Relaxed structures from a DFT study of an adlayer of NH2 on Co/Si-terminated CoSi(100)

They can include metastable forms and reference structures, such as a clean host or a free molecule. Learned potentials proposed many of the starting structures, and made any amorphous part.

A slab (Co48H36N18Si48), relaxed in rev-vdW-DF2 with the first 48 atoms held:
150
Lattice="12.4992 0 0 -3.1248 9.3744 0 0 0 25" pbc="T T F"
Co 0 2.219 6
Co 6.25 2.219 6
Co 3.125 5.344 6
Co 9.374 5.344 6
Co 0 8.469 6
Co 6.25 8.469 6
Si 0.983 0 6.055
Si 7.232 0 6.055
Si 4.107 3.125 6.055
Si 10.357 3.125 6.055
Si 0.983 6.25 6.055
Si 7.232 6.25 6.055
Si 4.687 0.58 6.874
Si 10.937 0.58 6.874
Co 2.468 1.562 6.929
Co 8.718 1.562 6.929
Si 1.562 3.704 6.874
Si 7.812 3.704 6.874
Co -0.657 4.687 6.929
Co 5.593 4.687 6.929
Si -1.562 6.829 6.874
Si 4.687 6.829 6.874
Co 2.468 7.812 6.929
Co 8.718 7.812 6.929
Co 4.687 2.468 8.21
Co 10.937 2.468 8.21
Co 1.562 5.593 8.21
Co 7.812 5.593 8.21
Co -1.562 8.718 8.21
Co 4.687 8.718 8.21
Si 0.58 1.562 8.264
Si 6.829 1.562 8.264
Si 3.704 4.687 8.264
Si 9.954 4.687 8.264
Si 0.58 7.812 8.264
Si 6.829 7.812 8.264
Co 5.344 0 9.139
Co 11.594 0 9.139
Si 3.125 0.983 9.084
Si 9.374 0.983 9.084
Co 2.219 3.125 9.139
Co 8.469 3.125 9.139
Si 0 4.107 9.084
Si 6.25 4.107 9.084
Co -0.906 6.25 9.139
Co 5.344 6.25 9.139
Si 3.125 7.232 9.084
Si 9.374 7.232 9.084
Co 0.011 2.192 10.418
Co 6.209 2.216 10.379
Co 3.137 5.328 10.414
Co 9.348 5.374 10.394
Co -0.037 8.469 10.389
Co 6.255 8.462 10.418
Si 4.098 3.106 10.547
Si 10.364 3.093 10.465
Si 0.995 6.24 10.473
Si 7.214 6.257 10.54
Si -2.155 9.349 10.517
Si 4.118 9.34 10.502
Si 4.666 0.544 11.339
Co 8.771 1.518 11.283
Co 2.497 1.555 11.333
Si 1.61 3.7 11.306
Si 7.787 3.666 11.3
Co -0.621 4.652 11.264
Si -1.579 6.809 11.346
Si 4.7 6.816 11.297
Co 2.531 7.754 11.267
Si 10.923 0.527 11.355
Co 5.594 4.616 11.367
Co 8.701 7.817 11.429
Si 6.831 1.655 12.501
Si 9.971 4.78 12.512
Si 0.595 7.916 12.529
Si 0.612 1.467 12.632
Co 11.004 2.451 12.635
Co 1.611 5.636 12.64
Co 7.806 5.483 12.686
Co 4.839 8.754 12.7
Co 4.594 2.306 12.807
Co -1.568 8.624 12.75
Si 3.753 4.608 12.961
Si 6.911 7.72 12.972
Co 5.337 6.133 13.331
Si 0.04 3.939 13.37
Co 2.383 9.152 13.425
Co 8.53 3.01 13.457
Co 2.163 3.068 13.542
Co -0.848 6.034 13.606
Si 3.286 7.042 13.622
Si 9.418 0.933 13.68
Co 8.45 9.367 13.659
Si 6.585 4.368 14.184
Si 9.81 7.416 14.217
N 10.315 3.157 14.311
N 8.667 6.018 14.392
N 0.912 6.282 14.38
N 4.053 9.309 14.372
Si 3.349 1.332 14.549
N 5.519 2.917 14.49
N -0.947 9.362 14.521
H 1.194 7.233 14.645
H 7.412 0.866 14.736
H 6.152 2.153 14.735
H 10.559 4.083 14.7
N 3.201 4.259 14.716
H 9.312 5.356 14.848
N 7.24 8.118 14.765
N 0.744 3.301 14.919
H 1.305 0.393 14.964
H 10.246 2.525 15.122
H 2.782 5.108 15.125
H 7.957 6.242 15.091
H -0.649 8.58 15.117
N 4.689 0.194 15.162
H 1.024 5.724 15.232
H 6.421 8.558 15.201
H 4.174 8.674 15.171
H 0.459 2.374 15.299
H 4.935 3.051 15.326
N 7.824 3.581 15.312
N 5.773 5.573 15.295
N 12.18 0.825 15.389
H 3.531 3.684 15.499
N 3.22 6.906 15.505
H 7.916 7.894 15.518
N 9.254 0.952 15.597
H 11.537 1.595 15.581
H 1.156 3.892 15.643
N -1.285 5.42 15.555
H 5.409 0.628 15.75
H 8.553 4.097 15.809
H -0.638 4.664 15.81
H 6.293 6.266 15.837
H 1.163 8.829 15.753
H 5.002 5.205 15.855
H 4.141 6.865 15.94
H 8.741 1.72 16.022
H 7.376 2.975 16.007
H 2.653 7.573 16.033
N 9.752 7.649 16.043
H 11.995 0.154 16.141
H -0.965 6.213 16.118
H 10.044 0.709 16.194
N 3.229 1.984 16.274
H 9.886 6.766 16.539
H -2.207 8.372 16.517
H 2.324 2.357 16.562
H 3.554 1.355 17.013

A slab (Co48H36N18Si48), relaxed in rev-vdW-DF2 with the first 48 atoms held:
150
Lattice="12.4992 0 0 -3.1248 9.3744 0 0 0 25" pbc="T T F"
Co 0 2.219 6
Co 6.25 2.219 6
Co 3.125 5.344 6
Co 9.374 5.344 6
Co 0 8.469 6
Co 6.25 8.469 6
Si 0.983 0 6.055
Si 7.232 0 6.055
Si 4.107 3.125 6.055
Si 10.357 3.125 6.055
Si 0.983 6.25 6.055
Si 7.232 6.25 6.055
Si 4.687 0.58 6.874
Si 10.937 0.58 6.874
Co 2.468 1.562 6.929
Co 8.718 1.562 6.929
Si 1.562 3.704 6.874
Si 7.812 3.704 6.874
Co -0.657 4.687 6.929
Co 5.593 4.687 6.929
Si -1.562 6.829 6.874
Si 4.687 6.829 6.874
Co 2.468 7.812 6.929
Co 8.718 7.812 6.929
Co 4.687 2.468 8.21
Co 10.937 2.468 8.21
Co 1.562 5.593 8.21
Co 7.812 5.593 8.21
Co -1.562 8.718 8.21
Co 4.687 8.718 8.21
Si 0.58 1.562 8.264
Si 6.829 1.562 8.264
Si 3.704 4.687 8.264
Si 9.954 4.687 8.264
Si 0.58 7.812 8.264
Si 6.829 7.812 8.264
Co 5.344 0 9.139
Co 11.594 0 9.139
Si 3.125 0.983 9.084
Si 9.374 0.983 9.084
Co 2.219 3.125 9.139
Co 8.469 3.125 9.139
Si 0 4.107 9.084
Si 6.25 4.107 9.084
Co -0.906 6.25 9.139
Co 5.344 6.25 9.139
Si 3.125 7.232 9.084
Si 9.374 7.232 9.084
Co 0.017 2.195 10.418
Co 6.208 2.234 10.39
Co 3.152 5.327 10.439
Co 9.339 5.371 10.378
Co -0.054 8.483 10.383
Co 6.263 8.458 10.431
Si 10.379 3.111 10.461
Si 1.004 6.231 10.469
Si 7.208 6.249 10.52
Si 4.123 9.353 10.466
Si 4.076 3.105 10.592
Si -2.173 9.357 10.584
Si 4.665 0.515 11.325
Si 10.948 0.593 11.278
Co 8.766 1.551 11.285
Si 1.573 3.691 11.275
Si 7.805 3.661 11.301
Co -0.579 4.632 11.251
Si -1.572 6.799 11.333
Si 4.718 6.807 11.345
Co 2.539 7.748 11.263
Co 2.452 1.515 11.392
Co 8.727 7.794 11.367
Co 5.571 4.631 11.51
Si 6.834 1.6 12.506
Si 10.005 4.777 12.474
Si 0.59 7.888 12.494
Co 10.969 2.506 12.636
Co 7.845 5.5 12.632
Co 1.638 5.612 12.637
Co 4.742 8.763 12.633
Co 4.599 2.232 12.775
Si 6.894 7.828 12.818
Co -1.644 8.526 12.82
Si 0.65 1.556 12.992
Si 3.737 4.723 12.966
Co 2.269 3.047 13.365
Co -0.752 6.035 13.437
Co 2.354 9.139 13.45
Co 8.512 9.308 13.379
Si 9.5 0.87 13.596
Co 8.431 2.99 13.572
Si 0.145 3.919 13.625
Co 5.413 6.235 13.569
Si 6.401 4.126 13.714
Si 3.255 7.07 13.714
N 10.236 3.217 14.333
N 7.208 0.034 14.382
N 8.557 5.966 14.422
N 0.947 6.244 14.391
Si 3.337 1.257 14.524
N 5.447 2.759 14.455
Si 9.616 7.453 14.494
N -0.793 9.099 14.535
H 10.588 4.139 14.616
N 6.34 7.572 14.614
N -0.069 1.074 14.704
N 3.066 4.201 14.695
H 1.227 7.187 14.694
H -0.153 8.33 14.739
H 7.431 0.972 14.763
H 9.015 5.115 14.767
H 6.175 2.168 14.872
H 5.757 8.33 14.962
H 11.824 1.792 15.093
H 10.251 2.56 15.143
H 2.489 4.939 15.094
H 7.774 6.046 15.063
N 4.728 0.225 15.223
H 4.844 2.991 15.249
H 0.891 5.592 15.202
N -1.545 6.385 15.219
H 4.019 8.734 15.177
N 5.829 5.111 15.259
N 9.678 0.861 15.45
H 6.989 7.343 15.375
H -1.409 9.122 15.362
H 0.449 0.66 15.479
N 7.872 2.861 15.54
H 3.435 3.653 15.48
N 0.231 3.905 15.497
N 3.366 7.073 15.572
H 5.464 0.709 15.744
H 10.243 0.103 15.819
H 0.705 3.068 15.833
H 5.036 4.706 15.758
H 10.583 5.636 15.818
H -0.829 6.84 15.795
H 7.242 3.583 15.909
H 6.293 5.742 15.913
H 1.284 8.863 15.864
H 8.851 1.014 16.033
H 4.024 6.396 15.957
H 8.724 2.974 16.102
H -0.616 4.017 16.063
N 3.063 1.909 16.21
H 2.548 7.123 16.185
N 9.311 8.085 16.182
H 8.613 8.776 16.445
H 2.227 2.429 16.471
H 3.349 1.315 16.991
H 9.504 7.464 16.97

A slab (Co48H38N19Si48), relaxed in rev-vdW-DF2 with the first 48 atoms held:
153
Lattice="12.4992 0 0 -3.1248 9.3744 0 0 0 25" pbc="T T F"
Co 0 2.219 6
Co 6.25 2.219 6
Co 3.125 5.344 6
Co 9.374 5.344 6
Co 0 8.469 6
Co 6.25 8.469 6
Si 0.983 0 6.055
Si 7.232 0 6.055
Si 4.107 3.125 6.055
Si 10.357 3.125 6.055
Si 0.983 6.25 6.055
Si 7.232 6.25 6.055
Si 4.687 0.58 6.874
Si 10.937 0.58 6.874
Co 2.468 1.562 6.929
Co 8.718 1.562 6.929
Si 1.562 3.704 6.874
Si 7.812 3.704 6.874
Co -0.657 4.687 6.929
Co 5.593 4.687 6.929
Si -1.562 6.829 6.874
Si 4.687 6.829 6.874
Co 2.468 7.812 6.929
Co 8.718 7.812 6.929
Co 4.687 2.468 8.21
Co 10.937 2.468 8.21
Co 1.562 5.593 8.21
Co 7.812 5.593 8.21
Co -1.562 8.718 8.21
Co 4.687 8.718 8.21
Si 0.58 1.562 8.264
Si 6.829 1.562 8.264
Si 3.704 4.687 8.264
Si 9.954 4.687 8.264
Si 0.58 7.812 8.264
Si 6.829 7.812 8.264
Co 5.344 0 9.139
Co 11.594 0 9.139
Si 3.125 0.983 9.084
Si 9.374 0.983 9.084
Co 2.219 3.125 9.139
Co 8.469 3.125 9.139
Si 0 4.107 9.084
Si 6.25 4.107 9.084
Co -0.906 6.25 9.139
Co 5.344 6.25 9.139
Si 3.125 7.232 9.084
Si 9.374 7.232 9.084
Co 0.016 2.198 10.426
Co 6.194 2.222 10.379
Si 10.37 3.146 10.443
Co 3.149 5.332 10.415
Co 9.343 5.386 10.388
Co -0.045 8.457 10.399
Co 6.26 8.455 10.438
Si 0.998 6.225 10.496
Si 7.217 6.27 10.534
Si 4.097 9.304 10.5
Si 4.086 3.115 10.605
Si -2.153 9.316 10.57
Co 8.706 1.556 11.172
Co -0.575 4.649 11.248
Si 4.682 0.507 11.332
Si 10.991 0.609 11.265
Co 2.502 1.499 11.348
Si 1.596 3.692 11.283
Si 7.736 3.688 11.348
Co 2.531 7.719 11.307
Co 5.569 4.662 11.426
Si 4.719 6.738 11.368
Si -1.591 6.802 11.375
Co 8.691 7.858 11.436
Si 6.798 1.668 12.514
Si 9.977 4.766 12.499
Co 11.028 2.607 12.614
Co 7.824 5.536 12.639
Co 1.692 5.564 12.649
Si 0.541 7.911 12.554
Si 0.641 1.547 12.684
Co 4.774 8.571 12.71
Co 4.586 2.212 12.816
Co -1.707 8.483 12.941
Si 6.89 7.671 12.958
Si 9.409 0.874 13.1
Si 3.867 4.604 13.107
Co 2.271 3 13.389
Co 2.417 9.118 13.439
Co 8.578 2.903 13.456
Co -0.772 5.948 13.48
Co 11.502 0.218 13.558
Si 0.189 3.85 13.686
Si 3.278 6.982 13.731
Co 5.494 5.957 13.842
N 0.929 6.204 14.344
N 10.273 2.995 14.365
N 8.521 6.028 14.44
N 4.156 9.315 14.459
Si 3.187 1.256 14.573
N 5.381 2.579 14.604
Si 9.903 7.174 14.599
N 7.303 8.389 14.601
N -1.134 9.318 14.648
H 1.175 7.147 14.652
H 7.668 0.855 14.75
H 6.125 1.897 14.788
H 10.491 3.896 14.796
N 3.097 4.116 14.77
H 8.754 5.096 14.796
H 1.085 0.355 15.037
Si 6.235 4.119 15.028
H 7.694 6.296 15.02
N 4.552 0.067 15.094
H 10.433 2.252 15.052
N 7.784 3.336 15.146
H 6.521 8.873 15.055
H 2.653 4.939 15.196
H 0.978 5.566 15.162
N 12.009 0.932 15.305
H -0.283 1.931 15.339
N -1.48 5.939 15.337
H 4.166 8.669 15.262
H 4.763 2.469 15.434
H 7.856 7.989 15.382
H -0.854 8.652 15.38
H 3.624 3.672 15.521
N 0.315 3.816 15.524
N 5.86 6.537 15.646
N 3.126 6.859 15.556
H 1.016 8.643 15.592
H 5.229 0.46 15.758
H 8.441 3.699 15.848
H 10.514 5.206 15.849
H 1.011 3.157 15.863
H 5.742 7.521 15.881
H 11.271 0.762 16.003
H -0.729 6.253 15.957
H 4.027 6.65 16.005
H 2.561 7.5 16.113
H -0.476 3.845 16.171
N 9.519 7.836 16.23
N 3.169 1.84 16.319
H 9.478 8.835 16.426
H 5.992 6.006 16.511
H 8.404 1.704 16.556
H 2.424 2.448 16.657
N 5.845 4.145 16.794
H 3.305 1.099 17.011
H 9.808 7.279 17.031
N 8.937 0.979 17.066
H 4.905 4.389 17.109
H 6.136 3.29 17.273
H 8.255 0.349 17.498
H 9.416 1.448 17.84

A slab (Co48H38N19Si48), relaxed in rev-vdW-DF2 with the first 48 atoms held:
153
Lattice="12.4992 0 0 -3.1248 9.3744 0 0 0 25" pbc="T T F"
Co 0 2.219 6
Co 6.25 2.219 6
Co 3.125 5.344 6
Co 9.374 5.344 6
Co 0 8.469 6
Co 6.25 8.469 6
Si 0.983 0 6.055
Si 7.232 0 6.055
Si 4.107 3.125 6.055
Si 10.357 3.125 6.055
Si 0.983 6.25 6.055
Si 7.232 6.25 6.055
Si 4.687 0.58 6.874
Si 10.937 0.58 6.874
Co 2.468 1.562 6.929
Co 8.718 1.562 6.929
Si 1.562 3.704 6.874
Si 7.812 3.704 6.874
Co -0.657 4.687 6.929
Co 5.593 4.687 6.929
Si -1.562 6.829 6.874
Si 4.687 6.829 6.874
Co 2.468 7.812 6.929
Co 8.718 7.812 6.929
Co 4.687 2.468 8.21
Co 10.937 2.468 8.21
Co 1.562 5.593 8.21
Co 7.812 5.593 8.21
Co -1.562 8.718 8.21
Co 4.687 8.718 8.21
Si 0.58 1.562 8.264
Si 6.829 1.562 8.264
Si 3.704 4.687 8.264
Si 9.954 4.687 8.264
Si 0.58 7.812 8.264
Si 6.829 7.812 8.264
Co 5.344 0 9.139
Co 11.594 0 9.139
Si 3.125 0.983 9.084
Si 9.374 0.983 9.084
Co 2.219 3.125 9.139
Co 8.469 3.125 9.139
Si 0 4.107 9.084
Si 6.25 4.107 9.084
Co -0.906 6.25 9.139
Co 5.344 6.25 9.139
Si 3.125 7.232 9.084
Si 9.374 7.232 9.084
Co 0.025 2.206 10.411
Co 6.2 2.226 10.382
Si 10.362 3.14 10.445
Co 3.14 5.328 10.422
Co 9.331 5.379 10.399
Co 6.254 8.446 10.431
Co -0.029 8.464 10.397
Si 0.997 6.236 10.482
Si -2.139 9.337 10.519
Si 4.1 9.312 10.492
Si 4.102 3.121 10.574
Si 7.206 6.261 10.58
Co 8.716 1.537 11.171
Si 4.68 0.544 11.343
Si 10.996 0.553 11.26
Co 2.517 1.555 11.324
Si 1.627 3.699 11.325
Si 7.743 3.701 11.336
Co -0.618 4.669 11.275
Co 2.548 7.735 11.293
Si 4.722 6.741 11.361
Si -1.595 6.795 11.355
Co 5.556 4.659 11.453
Co 8.685 7.818 11.47
Si 6.81 1.677 12.521
Si 9.914 4.785 12.543
Si 0.608 7.914 12.531
Si 0.657 1.5 12.619
Co 11.04 2.485 12.573
Co 1.607 5.62 12.663
Co 4.768 8.564 12.702
Co 4.594 2.27 12.846
Co 7.747 5.505 12.754
Co -1.584 8.605 12.759
Si 3.809 4.597 13.047
Si 9.411 0.839 13.107
Si 6.859 7.691 13.083
Co 8.63 2.923 13.364
Si 0.039 3.941 13.39
Co 2.415 9.169 13.438
Co 11.571 0.079 13.612
Co 2.183 3.061 13.58
Co -0.939 5.99 13.607
Si 3.207 7.006 13.698
Co 5.447 5.994 13.825
Si 9.764 7.401 14.231
N 10.318 2.9 14.307
N 0.794 6.219 14.377
N 4.135 9.277 14.422
N 8.56 6.072 14.475
N -0.988 9.34 14.519
Si 3.317 1.305 14.581
N 5.48 2.652 14.629
H 1.081 7.156 14.671
H 7.746 0.728 14.827
H 6.183 1.919 14.774
H 10.467 3.789 14.817
N 3.249 4.229 14.781
N 7.26 8.433 14.75
N 0.713 3.265 14.916
H 9.198 5.398 14.939
H 1.289 0.388 14.951
H 10.239 2.155 15.004
Si 6.35 4.209 14.96
N 7.933 3.386 15.124
H 7.8 6.287 15.136
H -0.704 8.562 15.125
N 4.643 0.126 15.155
H 2.808 5.065 15.209
H 0.958 5.654 15.216
H 4.087 8.603 15.2
H 0.313 2.319 15.254
H 6.613 9.092 15.252
N 12.089 0.888 15.393
H 4.884 2.573 15.477
H 3.715 3.726 15.539
N -1.44 5.277 15.475
N 3.004 6.869 15.517
H 7.815 8.014 15.508
H 8.626 3.968 15.608
H 8.003 2.467 15.722
H 1.085 3.829 15.682
N 5.561 6.62 15.663
H 5.595 7.637 15.713
H 1.096 8.722 15.674
H 5.356 0.502 15.789
H 11.242 1.266 15.838
H -0.732 4.598 15.774
H 12.241 0.069 15.995
H 3.939 6.67 15.955
N 9.816 7.682 16.049
H -1.299 6.075 16.098
H 2.484 7.557 16.06
N 3.181 1.895 16.303
N 8.783 1.126 16.447
H 6.228 6.267 16.356
H 2.331 2.386 16.579
H 9.594 6.866 16.619
H -2.01 8.254 16.557
N 6.125 4.301 16.73
H 8.297 0.408 17.006
H 3.443 1.245 17.047
H 9.351 1.613 17.155
H 5.289 4.685 17.165
H 6.499 3.518 17.269

A slab (Co48H38N19Si48), relaxed in rev-vdW-DF2 with the first 48 atoms held:
153
Lattice="12.4992 0 0 -3.1248 9.3744 0 0 0 25" pbc="T T F"
Co 0 2.219 6
Co 6.25 2.219 6
Co 3.125 5.344 6
Co 9.374 5.344 6
Co 0 8.469 6
Co 6.25 8.469 6
Si 0.983 0 6.055
Si 7.232 0 6.055
Si 4.107 3.125 6.055
Si 10.357 3.125 6.055
Si 0.983 6.25 6.055
Si 7.232 6.25 6.055
Si 4.687 0.58 6.874
Si 10.937 0.58 6.874
Co 2.468 1.562 6.929
Co 8.718 1.562 6.929
Si 1.562 3.704 6.874
Si 7.812 3.704 6.874
Co -0.657 4.687 6.929
Co 5.593 4.687 6.929
Si -1.562 6.829 6.874
Si 4.687 6.829 6.874
Co 2.468 7.812 6.929
Co 8.718 7.812 6.929
Co 4.687 2.468 8.21
Co 10.937 2.468 8.21
Co 1.562 5.593 8.21
Co 7.812 5.593 8.21
Co -1.562 8.718 8.21
Co 4.687 8.718 8.21
Si 0.58 1.562 8.264
Si 6.829 1.562 8.264
Si 3.704 4.687 8.264
Si 9.954 4.687 8.264
Si 0.58 7.812 8.264
Si 6.829 7.812 8.264
Co 5.344 0 9.139
Co 11.594 0 9.139
Si 3.125 0.983 9.084
Si 9.374 0.983 9.084
Co 2.219 3.125 9.139
Co 8.469 3.125 9.139
Si 0 4.107 9.084
Si 6.25 4.107 9.084
Co -0.906 6.25 9.139
Co 5.344 6.25 9.139
Si 3.125 7.232 9.084
Si 9.374 7.232 9.084
Co 0.023 2.197 10.408
Co 6.199 2.232 10.387
Si 10.365 3.142 10.444
Co 3.136 5.329 10.419
Co 9.363 5.365 10.406
Co 6.246 8.431 10.421
Co -0.022 8.464 10.41
Si 0.99 6.234 10.493
Si 7.231 6.227 10.507
Si -2.12 9.33 10.525
Si 4.085 9.331 10.482
Si 4.091 3.12 10.591
Si 10.968 0.57 11.227
Co 8.71 1.54 11.21
Si 1.626 3.689 11.345
Co -0.581 4.647 11.276
Si 4.694 6.747 11.344
Co 2.505 7.747 11.293
Co 8.775 7.83 11.317
Si 4.671 0.545 11.359
Co 2.495 1.534 11.379
Si 7.761 3.681 11.366
Co 5.57 4.661 11.436
Si -1.581 6.815 11.406
Si 6.787 1.693 12.524
Si 0.576 1.426 12.617
Co 10.999 2.486 12.569
Si 9.972 4.744 12.553
Co 7.839 5.54 12.646
Si 6.889 7.711 12.628
Si 0.545 7.935 12.594
Co 4.722 8.623 12.643
Co 1.662 5.631 12.658
Co 4.577 2.294 12.863
Co -1.689 8.565 12.965
Si 3.849 4.647 13.091
Si 9.39 0.784 13.161
Co 8.667 2.893 13.507
Si 0.03 3.864 13.452
Co -0.808 5.965 13.517
Co 2.395 9.176 13.451
Co 8.256 9.317 13.494
Co 2.2 3.087 13.576
Co 5.511 6.166 13.672
Si 3.237 7.045 13.675
N 10.392 2.772 14.409
N 0.893 6.117 14.398
N 8.485 6.273 14.439
N 4.179 9.355 14.433
N 1.951 0.171 14.648
Si 3.274 1.358 14.618
N 5.444 2.744 14.623
H 7.666 0.905 14.728
Si 9.984 7.223 14.654
H 6.214 2.091 14.802
N 3.218 4.249 14.79
H 7.67 6.784 14.823
H 1.119 7.032 14.789
H 1.123 0.718 14.938
N 0.675 3.148 14.914
H 10.702 3.616 14.897
Si 6.295 4.345 14.915
H 10.741 1.985 14.975
H 8.513 5.401 14.988
N 4.55 0.103 15.122
N 7.838 3.525 15.087
H 2.82 5.106 15.219
H 1.024 5.448 15.166
H 4.376 8.68 15.186
N 10.923 0.07 15.306
N -1.592 5.754 15.325
H 6.263 8.019 15.276
N 5.857 7.08 15.366
H -1.048 8.897 15.444
H 4.857 2.638 15.477
H 3.708 3.775 15.549
N 3.143 6.892 15.514
H 0.966 8.692 15.6
H 1.01 3.781 15.655
H 10.328 4.977 15.65
H 5.243 0.463 15.788
H 10.102 0.482 15.768
H 8.482 3.793 15.841
H 4.132 6.951 15.841
H -0.887 5.941 16.041
H 2.587 7.584 16.02
H 8.158 8.735 15.95
H 6.311 6.612 16.157
N 3.249 1.978 16.339
N -2.453 7.919 16.311
H 2.395 2.486 16.574
N 5.948 4.631 16.641
H -2.691 8.86 16.648
H 8.155 1.883 16.68
H 0.033 1.969 16.655
H 5.087 5.104 16.916
H 3.383 1.253 17.049
H 9.934 7.248 17.069
H 6.121 3.842 17.265
H 8.129 0.375 17.374
N 8.615 1.277 17.375
N -0.092 1.459 17.545
H 11.395 1.368 17.677
H 8.455 1.696 18.294
H 0.26 2.054 18.3

A slab (Co48H38N19Si48), relaxed in rev-vdW-DF2 with the first 48 atoms held:
153
Lattice="12.4992 0 0 -3.1248 9.3744 0 0 0 25" pbc="T T F"
Co 0 2.219 6
Co 6.25 2.219 6
Co 3.125 5.344 6
Co 9.374 5.344 6
Co 0 8.469 6
Co 6.25 8.469 6
Si 0.983 0 6.055
Si 7.232 0 6.055
Si 4.107 3.125 6.055
Si 10.357 3.125 6.055
Si 0.983 6.25 6.055
Si 7.232 6.25 6.055
Si 4.687 0.58 6.874
Si 10.937 0.58 6.874
Co 2.468 1.562 6.929
Co 8.718 1.562 6.929
Si 1.562 3.704 6.874
Si 7.812 3.704 6.874
Co -0.657 4.687 6.929
Co 5.593 4.687 6.929
Si -1.562 6.829 6.874
Si 4.687 6.829 6.874
Co 2.468 7.812 6.929
Co 8.718 7.812 6.929
Co 4.687 2.468 8.21
Co 10.937 2.468 8.21
Co 1.562 5.593 8.21
Co 7.812 5.593 8.21
Co -1.562 8.718 8.21
Co 4.687 8.718 8.21
Si 0.58 1.562 8.264
Si 6.829 1.562 8.264
Si 3.704 4.687 8.264
Si 9.954 4.687 8.264
Si 0.58 7.812 8.264
Si 6.829 7.812 8.264
Co 5.344 0 9.139
Co 11.594 0 9.139
Si 3.125 0.983 9.084
Si 9.374 0.983 9.084
Co 2.219 3.125 9.139
Co 8.469 3.125 9.139
Si 0 4.107 9.084
Si 6.25 4.107 9.084
Co -0.906 6.25 9.139
Co 5.344 6.25 9.139
Si 3.125 7.232 9.084
Si 9.374 7.232 9.084
Co 0.014 2.196 10.407
Co 6.213 2.254 10.4
Co 3.154 5.324 10.445
Co 9.332 5.353 10.376
Co -0.052 8.473 10.372
Co 6.253 8.455 10.43
Si 10.373 3.105 10.459
Si 0.998 6.228 10.463
Si 7.208 6.236 10.524
Si 4.118 9.345 10.479
Si 4.081 3.11 10.599
Si -2.162 9.339 10.577
Co -0.595 4.621 11.242
Si 4.66 0.505 11.323
Si 10.963 0.582 11.303
Co 8.768 1.536 11.304
Si 1.569 3.685 11.264
Si 7.818 3.675 11.315
Si -1.586 6.795 11.344
Co 2.533 7.748 11.265
Co 8.763 7.802 11.331
Co 2.462 1.505 11.383
Si 4.697 6.821 11.353
Co 5.537 4.65 11.614
Si 6.853 1.574 12.5
Si 9.965 4.786 12.495
Si 0.54 7.871 12.475
Co 10.98 2.504 12.613
Co 1.618 5.599 12.621
Si 6.896 7.827 12.635
Co 7.829 5.534 12.659
Co 4.772 8.755 12.691
Co 4.622 2.219 12.79
Si 0.646 1.506 12.87
Co -1.716 8.457 12.913
Si 3.719 4.759 12.983
Co 2.279 3.039 13.341
Co -0.778 5.975 13.413
Co 2.296 9.111 13.455
Co 8.44 9.353 13.466
Co 8.444 2.987 13.592
Si 0.151 3.905 13.572
Si 9.484 0.84 13.699
Si 6.382 3.969 13.66
Co 5.403 6.4 13.672
Si 3.2 7.061 13.75
N 10.265 3.155 14.313
N 0.9 6.244 14.347
N 7.123 0.018 14.38
Si 3.403 1.207 14.501
N 5.459 2.619 14.533
N 8.476 6.031 14.53
N -0.777 9.098 14.51
N 0.086 1.202 14.62
H 10.563 4.096 14.583
H 1.17 7.191 14.636
H 7.42 0.936 14.747
N 3.086 4.173 14.689
H -0.161 8.301 14.684
H 6.137 1.941 14.872
H 7.588 6.362 14.918
Si 9.689 7.366 14.905
H -0.501 1.921 15.038
N 5.823 5.036 15.03
H 8.646 5.112 14.958
H 10.293 2.518 15.139
H 2.468 4.863 15.113
H 0.892 5.585 15.156
N -1.554 6.045 15.216
H 5.55 8.373 15.207
N 8.266 8.425 15.174
H 3.929 8.744 15.191
N 4.706 0.126 15.271
N 5.858 7.407 15.269
H 0.604 0.739 15.367
H 4.904 2.873 15.357
H 3.458 3.589 15.449
H 7.345 7.93 15.351
H -1.314 9.099 15.403
N 9.51 0.941 15.54
N 0.279 3.902 15.46
H 4.971 4.757 15.52
N 7.955 3.086 15.572
N 3.159 7.035 15.631
H 10.487 5.286 15.739
H 6.474 5.428 15.71
H 5.449 0.54 15.84
H 0.874 3.143 15.784
H -0.772 6.317 15.819
H 8.356 9.183 15.844
H 8.73 1.485 15.942
H 1.182 8.771 15.87
H 7.138 3.561 15.956
H 3.68 6.261 16.047
H 9.726 0.142 16.125
H 8.75 3.443 16.119
H -0.556 3.906 16.051
H 5.368 7.047 16.091
H 2.27 7.077 16.137
N 3.094 1.892 16.186
H 2.218 2.354 16.428
N -2.269 8.008 16.597
H 3.323 1.244 16.943
H -1.579 7.525 17.176
H 9.547 8.445 17.215
